Relaxed point defects in Ge4Te3Se (R3m)

Each is one defect in a periodic cell, named by the atoms that it adds and removes. Nearby atoms may have rearranged, and its site needn't be the most stable one. Unless it was free, the lattice is the bulk crystal's, which may come from another functional.

Ga in place of one Ge atom (GaGe23Se6Te18, charge -1), relaxed in r2SCAN+rVV10:
48
Lattice="0 -9.5102 -3.5949 0 0 10.7847 -12.3541 -2.3775 -3.5949" pbc="T T T"
Te -10.268 -10.654 -5.73
Ge -4.128 -9.692 -3.614
Ge -8.254 -9.506 -3.521
Ge -10.146 -5.905 -3.547
Ge -6.261 -5.884 -3.507
Ge -12.343 -2.38 -3.497
Se -8.227 -4.718 -2.269
Te -10.337 -8.26 -2.162
Te -2.1 -8.284 -2.164
Te -6.176 -8.257 -2.142
Te -12.347 -4.693 -2.086
Te -4.122 -4.714 -2.094
Ga -2.168 -3.502 -0.051
Ge -10.138 -10.693 0.012
Ge -8.216 -7.317 -0.049
Ge -0.009 -7.307 -0.019
Ge -10.439 -3.562 0.047
Ge -6.267 -10.693 0.058
Ge -4.116 -7.148 0.076
Ge -6.009 -3.493 0.061
Se -8.229 -9.497 1.312
Se -0.005 -9.5 1.333
Te -10.306 -5.928 1.423
Te -6.213 -5.889 1.42
Te -2.053 -5.923 1.426
Se -4.167 -2.305 1.366
Te -4.155 -9.489 1.484
Te -8.269 -2.329 1.48
Ge -4.088 -4.952 3.513
Ge -12.346 -4.94 3.523
Ge -6.007 -8.307 3.614
Ge -8.247 -4.779 3.644
Ge -0.021 -4.803 3.646
Ge -1.901 -1.194 3.606
Ge -10.41 -8.293 3.673
Ge -2.171 -8.31 3.653
Se -4.105 -7.114 4.915
Te -6.218 -10.655 5.012
Te -6.185 -3.553 5.019
Te -10.335 -3.528 5
Te -2.098 -3.534 4.999
Te -8.265 -7.104 5.069
Te -0.028 -7.121 5.072
Ge -8.207 -2.552 7.124
Ge -1.915 -5.952 7.217
Ge -4.13 -2.381 7.244
Se -0.011 -4.734 8.506
Te -2.062 -1.178 8.631

Ga in place of one Ge atom (GaGe23Se6Te18, charge +1), loosely relaxed in r2SCAN+rVV10:
48
Lattice="0 -9.5102 -3.5949 0 0 10.7847 -12.3541 -2.3775 -3.5949" pbc="T T T"
Te -10.245 -10.73 -5.767
Ge -12.348 -9.748 -3.654
Ge -8.255 -9.554 -3.573
Ge -4.114 -9.647 -3.573
Ge -12.312 -2.44 -3.574
Ge -10.061 -5.921 -3.518
Ge -6.21 -5.884 -3.429
Te -10.31 -8.316 -2.212
Te -6.187 -8.305 -2.18
Te -2.026 -8.273 -2.183
Se -8.103 -4.722 -2.206
Te -3.842 -4.558 -1.881
Ge -8.24 -7.362 0.011
Ge -4.12 -7.207 0.026
Ge -10.158 -10.651 0.117
Ge -6.286 -10.702 0.082
Ge -12.315 -7.141 0.081
Ge -10.43 -3.523 0.08
Ge -6.114 -3.512 0.115
Ga -2.428 -3.553 0.33
Te -0.072 -2.477 1.295
Se -8.241 -9.514 1.403
Te -4.103 -9.537 1.443
Te -2.025 -5.991 1.429
Te -10.242 -5.902 1.44
Te -6.22 -5.931 1.398
Te -8.299 -2.346 1.496
Se -4.229 -2.258 1.477
Ge -4.114 -4.993 3.534
Ge -12.282 -4.949 3.539
Ge -6.021 -8.327 3.619
Ge -2.122 -8.297 3.648
Ge -1.931 -1.204 3.621
Ge -10.281 -8.343 3.678
Ge -8.196 -4.828 3.661
Se -12.214 -7.157 4.898
Se -4.096 -7.169 4.877
Se -0.022 -0.016 4.935
Te -6.124 -10.686 5.004
Te -10.31 -3.557 5.007
Te -6.135 -3.563 5.002
Te -2.081 -3.584 4.999
Te -0.004 -7.09 5.121
Te -8.124 -7.103 5.154
Ge -8.137 -2.561 7.152
Ge -1.817 -5.889 7.286
Ge -4.029 -2.401 7.256
Te -1.997 -1.19 8.628

Ga in place of one Ge atom (GaGe23Se6Te18, atomic moments summing to 0.6 μB), relaxed in r2SCAN+rVV10:
48
Lattice="0 -9.5102 -3.5949 0 0 10.7847 -12.3541 -2.3775 -3.5949" pbc="T T T"
Te -10.284 -10.678 -5.768
Ge -4.16 -9.672 -3.59
Ge -8.278 -9.506 -3.577
Ge -10.12 -5.9 -3.552
Ge -6.237 -5.857 -3.477
Te -10.34 -8.277 -2.191
Te -6.205 -8.271 -2.182
Te -2.093 -8.272 -2.183
Se -8.202 -4.701 -2.25
Te -4.059 -4.673 -2.052
Ge -0.024 -7.333 -0.055
Ge -8.248 -7.332 -0.03
Ge -4.146 -7.15 0.036
Ge -10.16 -10.67 0.051
Ge -6.277 -10.684 0.059
Ge -10.435 -3.538 0.054
Ge -6.069 -3.493 0.088
Ga -2.288 -3.482 0.125
Ge -0.005 -0.02 0.053
Se -8.25 -9.501 1.339
Se -0.022 -9.5 1.332
Te -10.275 -5.911 1.424
Te -6.232 -5.887 1.418
Te -2.061 -5.942 1.402
Te -0.017 -2.366 1.429
Se -4.212 -2.281 1.432
Te -4.141 -9.486 1.453
Te -8.291 -2.322 1.471
Ge -4.133 -4.952 3.528
Ge -6.04 -8.308 3.603
Ge -8.256 -4.794 3.645
Ge -1.923 -1.183 3.616
Ge -10.398 -8.289 3.669
Ge -2.165 -8.293 3.65
Ge -0.001 -4.763 3.656
Se -12.347 -7.108 4.906
Se -4.131 -7.13 4.895
Te -6.199 -10.667 5
Te -6.176 -3.551 5.009
Te -10.344 -3.531 5.003
Te -2.1 -3.538 4.994
Te -8.245 -7.105 5.078
Te -0.031 -7.097 5.075
Ge -8.215 -2.545 7.124
Ge -0.003 -2.548 7.125
Ge -1.897 -5.913 7.224
Ge -4.122 -2.402 7.233
Te -2.053 -1.196 8.632

One Se vacancy (Ge32Se7Te24), relaxed in r2SCAN+rVV10:
63
Lattice="-8.2361 4.7551 7.1898 -8.2361 -4.7551 -7.1898 0 -9.5102 7.1898" pbc="T T T"
Ge -9.824 -5.669 -3.013
Ge -8.534 -6.604 -0.594
Ge -9.989 -4.085 -0.594
Ge -2.115 -3.504 -0.091
Ge -4.095 -0.076 -0.091
Ge -5.996 -3.459 -0.005
Ge -10.147 -10.692 0.102
Ge -6.294 -10.649 0.075
Ge -14.336 -3.438 0.102
Ge -12.371 -0.122 0.075
Se -4.047 -2.334 1.23
Te -10.274 -5.929 1.373
Te -6.092 -5.851 1.464
Te -8.116 -2.346 1.464
Se -8.22 -9.753 1.615
Se -12.559 -2.239 1.615
Ge -8.22 -11.646 3.353
Ge -4.241 -4.913 3.412
Ge -14.198 -1.292 3.353
Ge -6.378 -1.212 3.412
Ge -12.298 -11.856 3.55
Ge -2.148 -8.22 3.549
Ge -16.419 -4.719 3.55
Ge -8.195 2.254 3.549
Ge -14.312 -8.261 3.607
Ge -10.455 -8.263 3.589
Ge -6.045 -8.21 3.564
Ge -12.386 -4.919 3.589
Ge -8.231 -4.749 3.55
Ge -10.135 -1.127 3.564
Se -4.099 -7.086 4.857
Se -8.188 -0.003 4.857
Te -10.257 -10.607 4.994
Te -6.15 -10.627 4.958
Se -12.389 -7.15 4.961
Te -8.213 -7.113 5.02
Te -14.316 -3.575 4.994
Te -10.269 -3.553 5.02
Te -6.125 -3.534 4.979
Te -12.281 -0.009 4.958
Te -1.989 -3.474 5.056
Te -4.006 0.018 5.056
Ge -6.309 -5.883 7.132
Ge -8.251 -2.518 7.132
Ge -4.15 -2.394 7.133
Ge -8.185 -9.503 7.159
Ge -10.184 -5.877 7.159
Ge -12.325 -2.333 7.159
Se -8.235 -4.752 8.474
Te -2.067 -8.373 8.603
Te -14.395 -8.308 8.601
Te -10.263 -8.303 8.62
Te -6.119 -8.266 8.589
Te -12.325 -4.732 8.62
Te -4.105 -4.741 8.626
Te -10.22 -1.162 8.589
Te -6.161 -1.18 8.626
Te -8.287 2.401 8.603
Ge -12.319 -7.11 10.693
Te -6.14 -5.952 12.211
Te -10.253 -5.917 12.166
Te -8.227 -2.337 12.211
Ge -8.236 -4.752 14.303

Sb in place of one Te atom (Ge24SbSe6Te17, charge -1), loosely relaxed in r2SCAN+rVV10:
48
Lattice="0 -9.5102 -3.5949 0 0 10.7847 -12.3541 -2.3775 -3.5949" pbc="T T T"
Te -10.287 -10.679 -5.771
Ge -4.09 -9.696 -3.667
Ge -8.254 -9.523 -3.561
Ge -10.143 -5.92 -3.571
Ge -6.286 -5.911 -3.514
Se -8.243 -4.722 -2.266
Te -10.34 -8.285 -2.215
Te -6.18 -8.295 -2.184
Te -2.099 -8.29 -2.223
Te -4.148 -4.732 -2.119
Ge -8.213 -7.301 -0.072
Ge -0.005 -7.316 -0.067
Ge -10.134 -10.675 0.033
Ge -4.122 -7.129 0.042
Ge -6.011 -3.539 0.014
Ge -0.018 -0.031 0.047
Ge -6.279 -10.664 0.089
Ge -10.416 -3.524 0.1
Ge -2.151 -3.541 0.088
Se -8.227 -9.472 1.34
Se -0.018 -9.481 1.348
Se -4.106 -2.357 1.327
Te -10.295 -5.91 1.435
Te -6.217 -5.903 1.375
Te -2.049 -5.915 1.44
Te -4.145 -9.454 1.487
Te -0.016 -2.351 1.493
Te -8.255 -2.33 1.481
Ge -6.006 -8.292 3.63
Ge -4.033 -4.872 3.629
Ge -8.268 -4.763 3.636
Ge -10.387 -8.31 3.663
Ge -2.175 -8.287 3.682
Ge -0.101 -4.708 3.727
Ge -1.931 -1.227 3.69
Te -6.206 -10.66 4.964
Se -4.107 -7.097 4.956
Te -10.339 -3.522 4.978
Te -6.182 -3.533 5.021
Te -8.269 -7.093 5.061
Te -0.03 -7.084 5.076
Sb -2.105 -3.527 5.133
Ge -8.228 -2.55 7.107
Ge -0.07 -2.634 7.085
Ge -1.912 -5.914 7.184
Ge -4.053 -2.467 7.181
Se -0.015 -4.765 8.5
Te -2.057 -1.168 8.597

One Te vacancy (Ge24Se6Te17, charge +2), relaxed in r2SCAN+rVV10:
47
Lattice="0 -9.5102 -3.5949 0 0 10.7847 -12.3541 -2.3775 -3.5949" pbc="T T T"
Te -10.308 -10.649 -5.761
Ge -12.305 -9.629 -3.653
Ge -4.127 -9.716 -3.626
Ge -10.15 -5.879 -3.55
Ge -12.311 -2.39 -3.586
Ge -8.172 -9.542 -3.493
Ge -6.3 -5.918 -3.497
Se -8.246 -4.73 -2.252
Te -6.182 -8.27 -2.096
Te -2.085 -8.278 -2.108
Te -10.33 -8.233 -2.05
Te -4.142 -4.71 -2.091
Ge -12.156 -7.263 -0.134
Ge -10.164 -10.692 0.047
Ge -8.24 -7.381 0.013
Ge -2.202 -3.555 0.037
Ge -10.387 -3.541 0.016
Ge -6.041 -3.537 0.05
Ge -6.308 -10.713 0.066
Ge -4.123 -7.152 0.076
Se -0.001 -9.432 1.23
Se -4.159 -2.357 1.32
Se -8.261 -9.527 1.367
Te -4.089 -9.529 1.401
Te -10.308 -5.913 1.409
Te -2.049 -5.902 1.413
Te -0.004 -2.328 1.391
Te -8.269 -2.356 1.476
Te -6.154 -5.859 1.559
Ge -4.22 -5.067 3.424
Ge -1.871 -0.931 3.433
Ge -6.091 -8.358 3.607
Ge -2.181 -8.318 3.597
Ge -10.417 -8.259 3.676
Ge -8.205 -4.805 3.685
Se -4.181 -7.17 4.82
Te -0.006 -7.116 4.983
Te -10.384 -3.564 5.015
Te -6.154 -3.564 5.045
Te -6.235 -10.651 5.126
Te -8.243 -7.143 5.067
Ge -1.923 -5.795 7.242
Ge -8.224 -2.576 7.154
Ge -0.012 -2.531 7.184
Ge -4.179 -2.314 7.358
Se -0.009 -4.699 8.569
Te -2.102 -1.082 8.714

One Te vacancy (Ge24Se6Te17), loosely relaxed in r2SCAN+rVV10:
47
Lattice="0 -9.5102 -3.5949 0 0 10.7847 -12.3541 -2.3775 -3.5949" pbc="T T T"
Te -10.298 -10.615 -5.703
Ge -12.173 -9.722 -3.864
Ge -4.071 -9.777 -3.731
Ge -10.001 -5.949 -3.691
Ge -8.384 -9.476 -3.472
Ge -0.052 -9.491 -3.537
Ge -6.24 -5.975 -3.505
Se -12.299 -11.862 -2.466
Se -8.104 -4.721 -2.378
Te -10.453 -8.234 -2.21
Te -12.321 -4.757 -2.167
Te -6.305 -8.263 -2.06
Te -4.094 -4.653 -2.067
Te -2.19 -8.511 -1.972
Ge -8.206 -7.379 -0.181
Ge -10.037 -10.7 -0.116
Ge -6.101 -3.578 -0.059
Ge -10.499 -3.695 -0.006
Ge -6.279 -10.681 0.073
Ge -4.335 -7.048 0.089
Ge -2.262 -3.575 0.065
Te -10.902 -6.102 1.218
Se -4.204 -2.413 1.238
Se -8.22 -9.507 1.269
Te -6.419 -5.874 1.433
Te -2.214 -5.903 1.435
Te -12.315 -9.507 1.507
Te -4.148 -9.432 1.457
Te -8.308 -2.357 1.463
Ge -12.328 -5.052 3.403
Ge -1.844 -1.098 3.435
Ge -5.764 -8.238 3.486
Ge -3.288 -4.828 3.645
Ge -2.025 -8.347 3.697
Ge -10.273 -8.233 3.702
Ge -8.25 -4.674 3.718
Se -3.874 -7.072 4.821
Te -6.218 -10.63 4.881
Se -12.144 -7.013 5
Ge -1.138 -4.685 5.049
Te -10.43 -3.466 4.957
Te -6.133 -3.544 5.024
Te -8.12 -7.053 5.095
Ge -8.035 -2.645 6.865
Ge -4.109 -2.303 7.295
Ge -1.737 -5.723 7.362
Te -2.121 -1.097 8.795

One Te vacancy (Ge24Se6Te17, charge -2), loosely relaxed in r2SCAN+rVV10:
47
Lattice="0 -9.5102 -3.5949 0 0 10.7847 -12.3541 -2.3775 -3.5949" pbc="T T T"
Te -10.373 -10.64 -5.733
Ge -12.264 -9.908 -3.894
Ge -4.023 -9.704 -3.767
Ge -9.966 -6.04 -3.818
Ge -8.406 -9.492 -3.472
Ge -6.251 -5.99 -3.496
Se -8.172 -4.771 -2.44
Te -10.46 -8.252 -2.266
Te -2.183 -8.21 -2.194
Te -6.311 -8.285 -2.047
Te -4.226 -4.682 -2.017
Ge -8.157 -7.273 -0.094
Ge -5.948 -3.575 -0.103
Ge -9.995 -10.694 0.002
Ge -4.189 -7.08 0.111
Ge -2.196 -3.524 0.084
Ge -6.24 -10.592 0.211
Ge -10.16 -3.624 0.192
Se -12.214 -2.548 1.149
Se -4.11 -2.346 1.261
Se -8.184 -9.401 1.386
Te -6.267 -5.824 1.427
Te -4.021 -9.43 1.492
Te -2.162 -5.842 1.509
Te -0.109 -2.321 1.477
Te -10.31 -5.901 1.596
Te -8.24 -2.264 1.673
Ge -5.74 -8.369 3.364
Ge -8.441 -4.737 3.631
Ge -10.424 -8.253 3.746
Ge -1.993 -8.31 3.739
Ge -3.578 -4.882 3.662
Ge -1.558 -1.831 3.679
Te -6.178 -10.646 4.819
Se -3.927 -7.159 4.827
Ge -1.388 -4.106 4.834
Te -10.431 -3.456 5.012
Te -6.189 -3.499 5.044
Te -8.225 -7.068 5.083
Te -0.04 -6.859 5.083
Ge -0.141 -2.831 6.781
Ge -8.135 -2.686 6.83
Ge -1.848 -5.814 7.036
Ge -0.162 -9.439 7.176
Ge -4.16 -2.427 7.24
Se -0.01 -4.734 8.512
Te -2.137 -1.119 8.723

One Te vacancy (Ge24Se6Te17, charge -4), relaxed in r2SCAN+rVV10:
47
Lattice="0 -9.5102 -3.5949 0 0 10.7847 -12.3541 -2.3775 -3.5949" pbc="T T T"
Te -10.32 -10.702 -5.639
Ge -4.052 -9.838 -3.993
Ge -12.347 -9.836 -3.935
Ge -10.111 -6.031 -3.675
Ge -8.381 -9.54 -3.579
Ge -6.265 -5.95 -3.504
Se -8.222 -4.747 -2.397
Te -10.427 -8.275 -2.219
Te -2.093 -8.322 -2.165
Te -4.091 -4.748 -2.184
Te -6.271 -8.275 -2.094
Ge -8.136 -7.38 -0.26
Ge -5.878 -3.625 -0.266
Ge -10.019 -10.726 0.004
Ge -4.112 -7.071 0.079
Ge -2.036 -3.609 0.102
Ge -6.154 -10.669 0.166
Ge -10.363 -3.546 0.233
Se -4.051 -2.428 1.109
Se -8.11 -9.506 1.293
Te -6.264 -5.859 1.273
Te -12.239 -9.373 1.485
Te -0.008 -2.366 1.516
Te -8.236 -2.313 1.511
Te -4.086 -9.377 1.59
Te -10.316 -5.858 1.622
Te -2.081 -5.876 1.589
Ge -8.477 -4.839 3.51
Ge -5.79 -8.292 3.627
Ge -10.354 -8.382 3.743
Ge -3.642 -4.793 3.684
Ge -1.972 -8.221 3.782
Ge -1.888 -1.439 3.828
Se -12.311 -7.227 4.864
Se -0.042 -0.01 4.9
Te -6.165 -10.543 5.008
Se -3.907 -7.042 4.981
Te -8.265 -7.064 5.07
Te -10.295 -3.465 5.069
Te -6.128 -3.479 5.16
Ge -2.094 -3.494 5.301
Ge -0.168 -2.843 6.772
Ge -8.136 -2.636 6.855
Ge -3.892 -2.592 6.888
Ge -1.749 -6.058 7.06
Te -2.046 -1.115 8.67
Ge -0.09 -0.042 10.701

One Te vacancy (Ge24Se6Te17, charge -3, atomic moments summing to 0.6 μB), loosely relaxed in r2SCAN+rVV10:
47
Lattice="0 -9.5102 -3.5949 0 0 10.7847 -12.3541 -2.3775 -3.5949" pbc="T T T"
Te -10.317 -10.699 -5.664
Ge -12.296 -9.834 -3.881
Ge -3.982 -9.789 -3.906
Ge -10.025 -6.022 -3.748
Ge -0.054 -9.505 -3.597
Ge -8.339 -9.523 -3.531
Ge -6.233 -5.925 -3.495
Se -8.188 -4.74 -2.397
Te -10.404 -8.281 -2.264
Te -2.116 -8.276 -2.241
Te -6.249 -8.256 -2.098
Te -4.094 -4.727 -2.102
Ge -8.097 -7.365 -0.255
Ge -5.84 -3.601 -0.213
Ge -9.972 -10.767 -0.073
Ge -6.168 -10.677 0.141
Ge -4.097 -7.055 0.128
Ge -10.378 -3.587 0.236
Ge -2.059 -3.561 0.173
Se -4.037 -2.381 1.217
Se -8.111 -9.49 1.256
Te -6.26 -5.855 1.298
Se -12.341 -2.399 1.31
Te -12.284 -9.39 1.46
Te -10.375 -5.938 1.542
Te -4.065 -9.398 1.559
Te -2.078 -5.847 1.614
Te -8.224 -2.309 1.551
Te -0.032 -2.335 1.592
Ge -5.789 -8.355 3.529
Ge -8.461 -4.835 3.55
Ge -10.357 -8.367 3.7
Ge -3.736 -4.808 3.669
Ge -2.036 -8.24 3.775
Ge -1.83 -1.483 3.786
Se -12.299 -7.235 4.832
Te -6.162 -10.633 4.898
Se -3.975 -7.071 4.939
Te -10.349 -3.494 4.983
Te -8.263 -7.081 5.098
Te -6.186 -3.523 5.093
Ge -2.17 -3.511 5.313
Ge -0.124 -2.876 6.741
Ge -1.702 -5.993 6.927
Ge -8.135 -2.635 6.86
Ge -3.946 -2.575 7.024
Te -2.088 -1.153 8.657

One Te vacancy (Ge24Se6Te17, charge -1, atomic moments summing to 0.6 μB), relaxed in r2SCAN+rVV10:
47
Lattice="0 -9.5102 -3.5949 0 0 10.7847 -12.3541 -2.3775 -3.5949" pbc="T T T"
Te -10.383 -10.625 -5.743
Ge -12.256 -9.907 -3.869
Ge -4.082 -9.678 -3.767
Ge -9.991 -6.037 -3.758
Ge -8.384 -9.516 -3.507
Ge -6.235 -6.008 -3.525
Se -8.139 -4.798 -2.413
Te -10.458 -8.298 -2.262
Te -2.174 -8.234 -2.239
Te -6.288 -8.318 -2.101
Te -4.203 -4.702 -2.074
Ge -8.23 -7.265 -0.081
Ge -5.991 -3.549 -0.066
Ge -10.051 -10.653 0.034
Ge -4.219 -7.072 0.103
Ge -10.147 -3.647 0.135
Ge -2.234 -3.499 0.075
Ge -6.274 -10.585 0.185
Se -12.183 -2.564 1.144
Se -4.162 -2.325 1.258
Se -8.229 -9.391 1.385
Te -6.299 -5.854 1.413
Te -4.078 -9.43 1.493
Te -12.335 -9.316 1.497
Te -10.384 -5.947 1.505
Te -2.228 -5.811 1.528
Te -0.151 -2.287 1.452
Te -8.233 -2.301 1.598
Ge -5.718 -8.342 3.407
Ge -8.398 -4.747 3.63
Ge -1.919 -8.354 3.7
Ge -10.42 -8.23 3.737
Ge -1.581 -1.769 3.719
Ge -3.443 -4.875 3.765
Te -6.189 -10.672 4.803
Se -3.841 -7.181 4.824
Ge -1.28 -4.024 4.927
Te -10.394 -3.474 5.001
Te -6.21 -3.511 4.995
Te -8.253 -7.06 5.096
Ge -0.117 -2.754 6.927
Ge -8.137 -2.706 6.861
Ge -0.125 -9.399 7.127
Ge -1.867 -5.785 7.084
Ge -4.143 -2.428 7.224
Se -0.024 -4.728 8.543
Te -2.117 -1.161 8.688
